Relaxed point defects in AlSi23C23N (Cm)

Each is one defect in a periodic cell, named by the atoms that it adds and removes. Nearby atoms may have rearranged, and its site needn't be the most stable one. Unless it was free, the lattice is the bulk crystal's, which may come from another functional.

Si in place of one Al atom (Al7C184N8Si185, charge +1), relaxed in r2SCAN:
384
Lattice="-10.6675 -12.3196 0.0001 10.6675 -12.3196 -0.0001 10.6647 0 15.1096" pbc="T T T"
Al -0.006 -18.475 0.01
Al -5.342 -15.396 0.011
Si -0.011 -15.403 -0.001
Al 5.322 -15.399 0.009
Si 2.688 -13.882 0.002
Si -0.02 -12.319 0.006
Al 10.658 -12.32 0.009
Si 2.688 -10.758 0.002
Al -5.342 -9.244 0.011
Si -0.011 -9.237 -0.001
Al 5.322 -9.241 0.009
Al -0.006 -6.164 0.01
C -0.008 -21.559 1.886
C 2.661 -20.007 1.875
C 5.327 -18.48 1.887
C 2.661 -16.951 1.875
C -2.672 -16.926 1.876
C 7.994 -16.928 1.874
C -0.004 -15.4 1.888
C -2.673 -13.87 1.874
C 2.66 -13.851 1.878
C 7.993 -13.872 1.873
C -8.006 -13.847 1.875
C -5.339 -12.319 1.887
C 0.008 -12.32 1.878
C 5.324 -12.319 1.887
C -8.007 -10.792 1.875
C -2.673 -10.769 1.874
C 2.66 -10.788 1.877
C 7.993 -10.767 1.873
C -0.004 -9.239 1.888
C -2.672 -7.713 1.875
C 2.661 -7.688 1.875
C 7.994 -7.711 1.874
C 5.327 -6.159 1.887
C 2.661 -4.632 1.875
C -0.008 -3.08 1.886
C 0.007 -18.479 1.97
C -5.326 -15.399 1.971
C 5.34 -15.4 1.969
C 10.674 -12.319 1.97
C -5.326 -9.24 1.971
C 5.34 -9.24 1.969
C 0.007 -6.16 1.97
Si 1.768 -21.56 2.5
Si -0.884 -20.017 2.524
Si 4.45 -20.022 2.526
Si 1.766 -18.482 2.54
Si -0.885 -16.95 2.528
Si 4.452 -16.936 2.526
Si -3.572 -15.404 2.541
Si 1.772 -15.406 2.509
Si 7.101 -15.399 2.538
Si -6.219 -13.864 2.526
Si -0.89 -13.869 2.516
Si 4.457 -13.866 2.528
Si 9.784 -13.855 2.524
Si -3.571 -12.319 2.507
Si 1.781 -12.319 2.526
Si 7.104 -12.319 2.5
Si 12.432 -12.319 2.538
Si -6.219 -10.775 2.526
Si -0.89 -10.77 2.516
Si 4.457 -10.773 2.527
Si 9.784 -10.784 2.524
Si -3.572 -9.235 2.541
Si 1.772 -9.233 2.509
Si 7.101 -9.24 2.538
Si -0.885 -7.689 2.528
Si 4.452 -7.703 2.526
Si -3.565 -6.158 2.502
Si 1.766 -6.157 2.54
Si 7.102 -6.162 2.502
Si -0.884 -4.622 2.524
Si 4.45 -4.617 2.526
Si 1.768 -3.079 2.5
C 4.438 -23.105 4.418
C 1.778 -21.559 4.396
C 4.437 -20.012 4.418
C 1.786 -18.479 4.425
C 7.111 -18.479 4.396
C -0.897 -16.933 4.417
C 4.437 -16.946 4.418
C 9.77 -16.933 4.417
C -3.548 -15.398 4.424
C 1.778 -15.4 4.398
C 7.119 -15.4 4.424
C -0.892 -13.859 4.4
C 4.436 -13.853 4.416
C 9.77 -13.866 4.417
C -3.556 -12.319 4.397
C 1.777 -12.319 4.406
C 7.111 -12.319 4.395
C 12.455 -12.319 4.425
C -0.892 -10.78 4.4
C 4.436 -10.785 4.416
C 9.77 -10.772 4.417
C -3.547 -9.24 4.424
C 1.778 -9.238 4.398
C 7.119 -9.239 4.424
C -0.896 -7.706 4.417
C 4.437 -7.693 4.418
C 9.77 -7.706 4.417
C 1.786 -6.159 4.425
C 7.111 -6.159 4.396
C 4.437 -4.626 4.418
C 1.778 -3.08 4.396
C 4.437 -1.533 4.418
Si 3.554 -21.559 5.033
Si 0.885 -20.021 5.033
Si 6.219 -20.017 5.035
Si 0.886 -16.941 5.035
Si 6.22 -16.94 5.035
Si -1.778 -15.4 5.046
Si 3.556 -15.4 5.035
Si 8.889 -15.399 5.049
Si -4.449 -13.859 5.035
Si 0.887 -13.861 5.029
Si 6.221 -13.858 5.033
Si 11.553 -13.86 5.031
Si -1.781 -12.319 5.028
Si 3.556 -12.319 5.045
Si 8.888 -12.319 5.031
Si 14.223 -12.319 5.05
Si -4.449 -10.78 5.035
Si 0.887 -10.778 5.029
Si 6.221 -10.781 5.033
Si 11.553 -10.779 5.031
Si -1.778 -9.239 5.046
Si 3.556 -9.238 5.034
Si 8.889 -9.24 5.049
Si 0.886 -7.698 5.035
Si 6.22 -7.699 5.035
Si -1.781 -6.158 5.034
Si 8.887 -6.161 5.034
Si 0.886 -4.618 5.033
Si 6.219 -4.622 5.035
Si 3.554 -3.08 5.033
Si 3.556 -18.479 5.052
Si 3.556 -6.159 5.052
C 3.553 -21.559 6.925
C 6.22 -20.018 6.926
C 3.556 -18.479 6.939
C 8.887 -18.479 6.926
C 0.887 -16.937 6.925
C 6.22 -16.941 6.927
C 11.554 -16.938 6.926
C -1.777 -15.397 6.933
C 3.553 -15.399 6.924
C 8.889 -15.4 6.938
C 0.886 -13.861 6.918
C 6.219 -13.858 6.925
C 11.555 -13.862 6.925
C -1.78 -12.319 6.917
C 3.551 -12.319 6.932
C 8.886 -12.319 6.924
C 14.224 -12.319 6.938
C -4.447 -10.782 6.926
C 0.886 -10.778 6.918
C 6.219 -10.781 6.925
C 11.555 -10.777 6.925
C -1.777 -9.242 6.933
C 3.553 -9.239 6.924
C 8.889 -9.239 6.938
C 0.887 -7.701 6.925
C 6.22 -7.698 6.927
C 11.554 -7.701 6.926
C 3.556 -6.16 6.939
C 8.887 -6.16 6.926
C 6.22 -4.621 6.926
C 3.553 -3.08 6.925
C 6.22 -1.538 6.926
Si -0.002 -12.319 7.549
Si 10.666 -12.319 7.548
Si 5.332 -21.559 7.554
Si 2.664 -20.02 7.555
Si 7.998 -20.018 7.554
Si 5.334 -18.479 7.563
Si 2.664 -16.938 7.556
Si 7.998 -16.939 7.557
Si 0.001 -15.399 7.56
Si 5.331 -15.399 7.553
Si 10.667 -15.4 7.559
Si -2.67 -13.857 7.554
Si 2.663 -13.861 7.553
Si 7.997 -13.858 7.552
Si 13.332 -13.86 7.553
Si 5.332 -12.319 7.558
Si 16.001 -12.319 7.563
Si -2.67 -10.782 7.554
Si 2.663 -10.778 7.553
Si 7.997 -10.781 7.552
Si 13.332 -10.778 7.553
Si 0.001 -9.24 7.56
Si 5.331 -9.24 7.553
Si 10.667 -9.239 7.559
Si 2.664 -7.701 7.556
Si 7.998 -7.7 7.556
Si -0.002 -6.16 7.553
Si 5.334 -6.16 7.563
Si 10.666 -6.16 7.553
Si 2.664 -4.619 7.555
Si 7.998 -4.621 7.554
Si 5.332 -3.08 7.554
C 7.995 -23.101 9.447
C 7.998 -20.017 9.448
C 2.663 -16.937 9.448
C 13.331 -16.938 9.448
C 2.661 -13.861 9.446
C 7.996 -13.856 9.448
C 13.331 -13.862 9.448
C -0.004 -12.319 9.447
C 2.661 -10.778 9.446
C 7.996 -10.782 9.448
C 13.331 -10.777 9.448
C 2.663 -7.701 9.448
C 13.331 -7.701 9.448
C 7.998 -4.622 9.448
C 7.995 -1.538 9.447
C 5.332 -21.558 9.454
C 5.336 -18.478 9.466
C 10.667 -18.479 9.453
C 7.998 -16.938 9.453
C 0 -15.399 9.462
C 5.332 -15.399 9.453
C 10.669 -15.4 9.464
C 5.332 -12.319 9.462
C 10.666 -12.319 9.451
C 15.999 -12.319 9.469
C 0 -9.24 9.462
C 5.332 -9.24 9.453
C 10.669 -9.239 9.464
C 7.998 -7.701 9.453
C 5.336 -6.161 9.466
C 10.666 -6.16 9.453
C 5.332 -3.081 9.454
Si 6.223 -23.094 10.08
Si 8.882 -21.559 10.064
Si 6.225 -20.022 10.08
Si 3.549 -18.478 10.064
Si 8.888 -18.479 10.073
Si 0.89 -16.943 10.078
Si 6.224 -16.934 10.08
Si 11.559 -16.945 10.078
Si 3.551 -15.399 10.072
Si 8.885 -15.395 10.064
Si 14.22 -15.401 10.072
Si 0.888 -13.854 10.077
Si 6.221 -13.863 10.076
Si 11.559 -13.857 10.069
Si -1.783 -12.319 10.072
Si 3.546 -12.319 10.063
Si 8.885 -12.319 10.064
Si 14.212 -12.319 10.064
Si 0.888 -10.784 10.077
Si 6.221 -10.776 10.076
Si 11.559 -10.782 10.069
Si 3.551 -9.24 10.072
Si 8.885 -9.244 10.064
Si 14.22 -9.238 10.072
Si 0.89 -7.696 10.078
Si 6.224 -7.705 10.08
Si 11.559 -7.694 10.078
Si 3.549 -6.161 10.064
Si 8.888 -6.16 10.073
Si 6.225 -4.616 10.08
Si 8.882 -3.08 10.064
Si 6.223 -1.544 10.08
C 8.881 -21.558 11.943
C 3.551 -18.477 11.943
C 3.546 -12.319 11.941
C 3.551 -6.162 11.943
C 8.881 -3.081 11.943
C 6.226 -20.022 11.985
C 11.558 -20.012 11.983
C 8.889 -18.474 11.96
C 6.227 -16.926 11.986
C 11.56 -16.947 11.984
C 3.552 -15.398 11.957
C 8.888 -15.39 11.955
C 14.22 -15.401 11.959
C 0.888 -13.852 11.981
C 6.223 -13.864 11.982
C 11.557 -13.854 11.98
C 16.886 -13.867 11.986
C -1.786 -12.319 11.957
C 8.888 -12.319 11.957
C 14.206 -12.319 11.953
C 0.888 -10.787 11.981
C 6.223 -10.775 11.982
C 11.557 -10.784 11.98
C 16.886 -10.771 11.986
C 3.552 -9.241 11.957
C 8.888 -9.249 11.955
C 14.22 -9.238 11.959
C 6.227 -7.712 11.986
C 11.559 -7.692 11.984
C 8.889 -6.164 11.96
C 6.226 -4.617 11.984
C 11.558 -4.627 11.983
Si 9.764 -23.095 12.592
Si 7.124 -21.558 12.579
Si 9.767 -20.023 12.592
Si 7.117 -18.475 12.59
Si 12.461 -18.482 12.578
Si 4.433 -16.94 12.593
Si 9.771 -16.933 12.592
Si 15.103 -16.947 12.592
Si 1.779 -15.398 12.588
Si 7.125 -15.393 12.577
Si 12.452 -15.404 12.586
Si 4.429 -13.854 12.591
Si 9.774 -13.854 12.579
Si 15.096 -13.857 12.592
Si 1.788 -12.319 12.578
Si 7.11 -12.319 12.584
Si 12.445 -12.319 12.563
Si 17.778 -12.319 12.59
Si 4.429 -10.785 12.591
Si 9.774 -10.784 12.579
Si 15.096 -10.782 12.592
Si 1.779 -9.241 12.588
Si 7.125 -9.245 12.577
Si 12.452 -9.234 12.586
Si 4.433 -7.699 12.593
Si 9.771 -7.706 12.592
Si 15.103 -7.692 12.592
Si 7.117 -6.164 12.59
Si 12.461 -6.156 12.578
Si 9.767 -4.616 12.592
Si 7.124 -3.081 12.579
Si 9.764 -1.543 12.592
C 9.741 -23.045 14.442
C 9.743 -20.066 14.443
N 12.509 -18.481 14.441
C 4.413 -16.99 14.443
C 15.079 -16.994 14.443
C 9.745 -16.864 14.444
N 7.191 -15.384 14.442
N 17.836 -15.4 14.441
C 4.41 -13.806 14.442
C 15.057 -13.8 14.444
N 1.839 -12.32 14.44
C 4.41 -10.833 14.442
C 15.057 -10.84 14.444
N 7.191 -9.256 14.442
N 17.836 -9.239 14.441
C 9.745 -7.775 14.443
C 4.413 -7.65 14.443
C 15.079 -7.645 14.443
N 12.509 -6.158 14.441
C 9.743 -4.573 14.442
C 9.741 -1.594 14.442
C 12.434 -21.56 14.472
C 7.104 -18.472 14.474
C 12.436 -15.405 14.473
C 9.789 -13.845 14.47
C 7.103 -12.319 14.472
N 12.413 -12.319 14.473
C 17.76 -12.32 14.474
C 9.789 -10.794 14.47
C 12.436 -9.234 14.473
C 7.104 -6.167 14.474
C 12.434 -3.079 14.472
Si 10.635 -21.558 15.098
Si 8.025 -20.016 15.099
Si 13.361 -20.026 15.1
Si 15.972 -18.482 15.099
Si 8.028 -16.938 15.103
Si 13.364 -16.947 15.1
Si 2.689 -13.861 15.099
Si 18.691 -13.858 15.098
Si 8.015 -13.848 15.108
Si 5.295 -12.32 15.1
Si 15.964 -12.32 15.101
Si 2.689 -10.779 15.099
Si 8.015 -10.791 15.108
Si 18.691 -10.781 15.098
Si 8.028 -7.702 15.103
Si 13.364 -7.692 15.101
Si 15.972 -6.157 15.099
Si 8.024 -4.623 15.099
Si 13.361 -4.613 15.1
Si 10.635 -3.081 15.098

C in place of one N atom (Al8C185N7Si184, charge -1), relaxed in r2SCAN:
384
Lattice="-10.6675 -12.3196 0.0001 10.6675 -12.3196 -0.0001 10.6647 0 15.1096" pbc="T T T"
Al -0.006 -18.477 0.008
Al -5.341 -15.401 0.008
Al 5.329 -15.399 0.009
Al -0.005 -12.319 0.008
Al 10.659 -12.319 0.009
Al -5.341 -9.238 0.008
Al 5.329 -9.24 0.009
Al -0.006 -6.162 0.008
C -0.007 -21.559 1.886
C 2.661 -20.008 1.874
C 5.33 -18.483 1.886
C 2.663 -16.955 1.876
C -2.671 -16.926 1.873
C 7.997 -16.928 1.873
C -0.005 -15.397 1.888
C -2.676 -13.872 1.874
C 2.67 -13.861 1.891
C 7.995 -13.871 1.874
C -8.008 -13.847 1.873
C -5.343 -12.319 1.885
C 5.326 -12.319 1.888
C -8.008 -10.792 1.873
C -2.676 -10.767 1.874
C 2.67 -10.778 1.891
C 7.995 -10.768 1.874
C -0.005 -9.241 1.888
C -2.671 -7.713 1.873
C 2.663 -7.684 1.876
C 7.997 -7.711 1.873
C 5.33 -6.156 1.886
C 2.661 -4.631 1.874
C -0.007 -3.08 1.886
C 0.008 -18.479 1.971
C -5.327 -15.399 1.97
C 5.344 -15.403 1.973
C -0.006 -12.319 1.986
C 10.674 -12.319 1.97
C -5.327 -9.24 1.97
C 5.344 -9.235 1.973
C 0.008 -6.16 1.971
Si 1.769 -21.558 2.499
Si -0.882 -20.013 2.523
Si 4.451 -20.024 2.523
Si -3.562 -18.477 2.498
Si 1.768 -18.477 2.536
Si -0.879 -16.938 2.522
Si 4.452 -16.937 2.522
Si -3.566 -15.398 2.536
Si 1.775 -15.396 2.5
Si 7.099 -15.4 2.536
Si -6.217 -13.863 2.523
Si -0.883 -13.851 2.524
Si 4.447 -13.866 2.524
Si 9.783 -13.856 2.523
Si -3.564 -12.319 2.496
Si 1.769 -12.319 2.521
Si 7.097 -12.319 2.498
Si 12.433 -12.319 2.536
Si -6.217 -10.775 2.523
Si -0.883 -10.787 2.524
Si 4.447 -10.773 2.524
Si 9.783 -10.783 2.523
Si -3.566 -9.241 2.536
Si 1.775 -9.243 2.5
Si 7.099 -9.239 2.536
Si -0.879 -7.7 2.522
Si 4.452 -7.702 2.522
Si -3.562 -6.161 2.498
Si 1.768 -6.162 2.536
Si -0.882 -4.626 2.523
Si 4.451 -4.615 2.523
Si 1.769 -3.08 2.499
C 4.437 -23.106 4.416
C 1.778 -21.559 4.395
C 4.437 -20.013 4.416
C 1.788 -18.479 4.424
C 7.113 -18.48 4.395
C -0.896 -16.931 4.417
C 4.438 -16.947 4.417
C 9.772 -16.933 4.416
C -3.547 -15.399 4.424
C 1.779 -15.401 4.4
C 7.122 -15.4 4.425
C -0.898 -13.867 4.42
C 4.439 -13.853 4.422
C 9.771 -13.866 4.416
C -3.556 -12.319 4.394
C 1.787 -12.319 4.423
C 7.113 -12.319 4.397
C 12.454 -12.319 4.423
C -0.898 -10.771 4.421
C 4.439 -10.785 4.422
C 9.771 -10.772 4.416
C -3.547 -9.24 4.424
C 1.779 -9.238 4.4
C 7.122 -9.239 4.425
C -0.896 -7.707 4.417
C 4.438 -7.691 4.417
C 9.772 -7.706 4.417
C 1.788 -6.159 4.424
C 7.113 -6.158 4.395
C 4.437 -4.626 4.416
C 1.778 -3.079 4.395
C 4.437 -1.532 4.416
Si 3.555 -21.559 5.032
Si 0.888 -20.019 5.031
Si 6.221 -20.019 5.031
Si -1.777 -18.477 5.03
Si 3.557 -18.479 5.05
Si 0.888 -16.937 5.032
Si 6.221 -16.941 5.03
Si -1.776 -15.398 5.05
Si 3.555 -15.4 5.033
Si 8.89 -15.4 5.049
Si -4.447 -13.858 5.031
Si 0.888 -13.858 5.031
Si 6.219 -13.859 5.032
Si 11.554 -13.86 5.032
Si -1.779 -12.319 5.032
Si 3.555 -12.319 5.049
Si 8.888 -12.319 5.031
Si -4.447 -10.78 5.031
Si 0.888 -10.78 5.031
Si 6.219 -10.78 5.031
Si 11.554 -10.779 5.032
Si -1.777 -9.241 5.05
Si 3.556 -9.239 5.033
Si 8.89 -9.238 5.049
Si 0.888 -7.702 5.032
Si 6.221 -7.698 5.03
Si -1.777 -6.161 5.03
Si 3.557 -6.159 5.05
Si 0.888 -4.62 5.031
Si 6.221 -4.619 5.031
Si 3.555 -3.079 5.032
Si 14.223 -12.319 5.05
C 3.554 -21.559 6.923
C 6.221 -20.018 6.924
C 3.557 -18.479 6.938
C 8.888 -18.48 6.923
C 0.888 -16.937 6.925
C 6.221 -16.942 6.924
C -1.777 -15.4 6.939
C 3.554 -15.399 6.927
C 8.89 -15.4 6.937
C -4.446 -13.857 6.923
C 0.887 -13.861 6.927
C 6.222 -13.858 6.925
C 11.554 -13.862 6.922
C -1.78 -12.319 6.925
C 3.556 -12.319 6.941
C 8.887 -12.319 6.923
C 14.224 -12.319 6.936
C -4.446 -10.781 6.923
C 0.887 -10.778 6.927
C 6.222 -10.781 6.925
C 11.554 -10.777 6.922
C -1.777 -9.239 6.939
C 3.554 -9.239 6.927
C 8.89 -9.239 6.937
C 0.888 -7.702 6.925
C 6.221 -7.697 6.924
C 11.555 -7.701 6.923
C 3.557 -6.159 6.938
C 8.888 -6.159 6.923
C 0.887 -4.618 6.923
C 6.221 -4.621 6.924
C 3.554 -3.08 6.923
Si 5.332 -21.56 7.553
Si 2.665 -20.021 7.556
Si 7.999 -20.018 7.554
Si 0 -18.478 7.552
Si 5.335 -18.48 7.561
Si 2.665 -16.939 7.555
Si 7.999 -16.941 7.554
Si 0.001 -15.399 7.561
Si 5.334 -15.4 7.553
Si 10.668 -15.401 7.561
Si -2.669 -13.858 7.555
Si 2.665 -13.86 7.556
Si 7.999 -13.858 7.555
Si 13.332 -13.86 7.556
Si -0.001 -12.319 7.553
Si 5.335 -12.319 7.562
Si 10.667 -12.319 7.553
Si -2.669 -10.78 7.555
Si 2.665 -10.778 7.556
Si 7.999 -10.781 7.555
Si 13.332 -10.778 7.556
Si 0.001 -9.24 7.561
Si 5.334 -9.239 7.553
Si 10.668 -9.238 7.561
Si 2.665 -7.7 7.555
Si 7.999 -7.697 7.554
Si 0 -6.161 7.552
Si 5.335 -6.159 7.561
Si 2.665 -4.618 7.556
Si 7.999 -4.621 7.554
Si 5.332 -3.079 7.553
Si 5.335 0 7.561
C 7.997 -20.018 9.447
C 2.664 -16.937 9.448
C 7.996 -16.943 9.446
C 13.33 -16.938 9.447
C 2.664 -13.861 9.45
C 7.998 -13.858 9.447
C 13.331 -13.863 9.444
C 10.665 -12.319 9.448
C -2.668 -10.782 9.447
C 2.664 -10.778 9.45
C 7.998 -10.78 9.447
C 13.331 -10.776 9.444
C 2.664 -7.702 9.448
C 7.996 -7.696 9.446
C 13.33 -7.701 9.447
C 7.997 -4.621 9.447
C 7.999 -1.538 9.447
C 5.333 -21.56 9.451
C 5.335 -18.48 9.463
C 10.666 -18.481 9.45
C 0.003 -15.399 9.464
C 5.333 -15.4 9.452
C 10.667 -15.403 9.457
C 0 -12.319 9.453
C 5.336 -12.319 9.465
C 16.007 -12.319 9.457
C 0.003 -9.24 9.464
C 5.333 -9.239 9.452
C 10.667 -9.235 9.457
C 5.335 -6.159 9.463
C 10.666 -6.158 9.45
C 5.333 -3.079 9.451
Si 6.225 -23.097 10.081
Si 8.884 -21.56 10.065
Si 6.224 -20.025 10.08
Si 3.549 -18.48 10.066
Si 8.886 -18.48 10.073
Si 0.891 -16.943 10.08
Si 6.225 -16.936 10.08
Si 11.557 -16.943 10.081
Si 3.554 -15.399 10.074
Si 8.884 -15.401 10.065
Si 14.219 -15.398 10.077
Si 0.891 -13.855 10.08
Si 6.226 -13.863 10.08
Si 11.556 -13.858 10.08
Si -1.78 -12.319 10.074
Si 3.551 -12.319 10.066
Si 8.888 -12.319 10.076
Si 14.22 -12.319 10.067
Si 0.891 -10.783 10.08
Si 6.226 -10.775 10.08
Si 11.556 -10.78 10.081
Si 3.554 -9.239 10.074
Si 8.884 -9.238 10.065
Si 14.22 -9.241 10.077
Si 0.891 -7.696 10.08
Si 6.225 -7.702 10.08
Si 11.557 -7.695 10.081
Si 3.549 -6.158 10.066
Si 8.886 -6.159 10.073
Si 6.224 -4.614 10.08
Si 8.883 -3.079 10.065
Si 6.225 -1.542 10.081
C 8.885 -21.56 11.942
C 3.549 -18.48 11.943
C 8.882 -15.402 11.941
C 3.551 -12.319 11.944
C 14.223 -12.319 11.923
C 8.882 -9.237 11.941
C 3.549 -6.159 11.943
C 8.885 -3.079 11.942
C 6.224 -20.028 11.983
C 11.559 -20.014 11.982
C 8.887 -18.481 11.957
C 6.224 -16.935 11.982
C 11.557 -16.949 11.982
C 3.554 -15.399 11.959
C 14.22 -15.398 11.959
C 0.893 -13.852 11.984
C 6.226 -13.867 11.983
C 11.553 -13.86 11.961
C 16.895 -13.866 11.981
C -1.778 -12.319 11.958
C 8.888 -12.319 11.958
C 0.893 -10.787 11.984
C 6.226 -10.771 11.983
C 11.553 -10.778 11.961
C 16.895 -10.773 11.981
C 3.554 -9.239 11.959
C 14.22 -9.241 11.959
C 6.224 -7.704 11.982
C 11.558 -7.69 11.982
C 8.887 -6.157 11.957
C 6.224 -4.61 11.983
C 11.559 -4.625 11.982
Si 9.768 -23.095 12.593
Si 7.126 -21.562 12.58
Si 9.767 -20.024 12.593
Si 7.115 -18.482 12.589
Si 12.459 -18.478 12.58
Si 4.433 -16.946 12.593
Si 9.767 -16.935 12.593
Si 15.098 -16.938 12.595
Si 1.782 -15.399 12.59
Si 7.127 -15.402 12.58
Si 12.444 -15.392 12.595
Si 4.436 -13.856 12.593
Si 9.775 -13.864 12.595
Si 15.098 -13.846 12.6
Si 1.794 -12.319 12.58
Si 7.12 -12.319 12.589
Si 12.457 -12.319 12.602
Si 17.783 -12.319 12.59
Si 4.436 -10.783 12.593
Si 9.775 -10.775 12.595
Si 15.098 -10.792 12.6
Si 1.782 -9.239 12.59
Si 7.127 -9.237 12.58
Si 12.445 -9.246 12.595
Si 4.433 -7.693 12.593
Si 9.767 -7.703 12.593
Si 15.099 -7.7 12.595
Si 7.115 -6.156 12.589
Si 12.459 -6.16 12.58
Si 9.767 -4.615 12.593
Si 7.126 -3.077 12.58
Si 9.768 -1.543 12.593
C 9.746 -23.046 14.443
C 9.747 -20.071 14.443
N 12.508 -18.487 14.44
C 4.41 -16.991 14.443
C 15.079 -16.995 14.444
C 9.742 -16.889 14.443
N 7.166 -15.405 14.44
N 17.848 -15.403 14.441
C 9.726 -13.921 14.444
C 4.409 -13.807 14.443
C 15.1 -13.822 14.447
N 1.84 -12.319 14.441
C 12.5 -12.319 14.449
C 4.41 -10.832 14.443
C 15.1 -10.818 14.447
C 9.726 -10.718 14.443
N 7.166 -9.234 14.44
N 17.849 -9.236 14.441
C 9.742 -7.75 14.443
C 4.41 -7.648 14.443
C 15.079 -7.644 14.444
N 12.508 -6.152 14.44
C 9.747 -4.568 14.443
C 9.747 -1.593 14.443
C 12.436 -21.56 14.473
C 7.101 -18.481 14.472
C 12.438 -15.422 14.476
C 7.097 -12.319 14.472
C 17.774 -12.319 14.473
C 12.438 -9.217 14.476
C 7.101 -6.158 14.472
C 12.436 -3.079 14.473
Si 10.637 -21.559 15.097
Si 8.028 -20.018 15.097
Si 13.359 -20.02 15.097
Si 15.969 -18.478 15.097
Si 8.025 -16.942 15.096
Si 13.358 -16.938 15.096
Si 10.641 -15.395 15.093
Si 2.692 -13.861 15.097
Si 8.024 -13.861 15.096
Si 18.693 -13.857 15.097
Si 13.349 -13.842 15.093
Si 5.304 -12.32 15.096
Si 15.965 -12.32 15.092
Si 2.692 -10.778 15.097
Si 8.025 -10.778 15.096
Si 13.349 -10.797 15.093
Si 18.693 -10.782 15.097
Si 10.641 -9.244 15.094
Si 8.026 -7.697 15.096
Si 13.358 -7.701 15.097
Si 15.969 -6.161 15.097
Si 8.028 -4.621 15.097
Si 13.359 -4.619 15.097
Si 10.637 -3.08 15.097
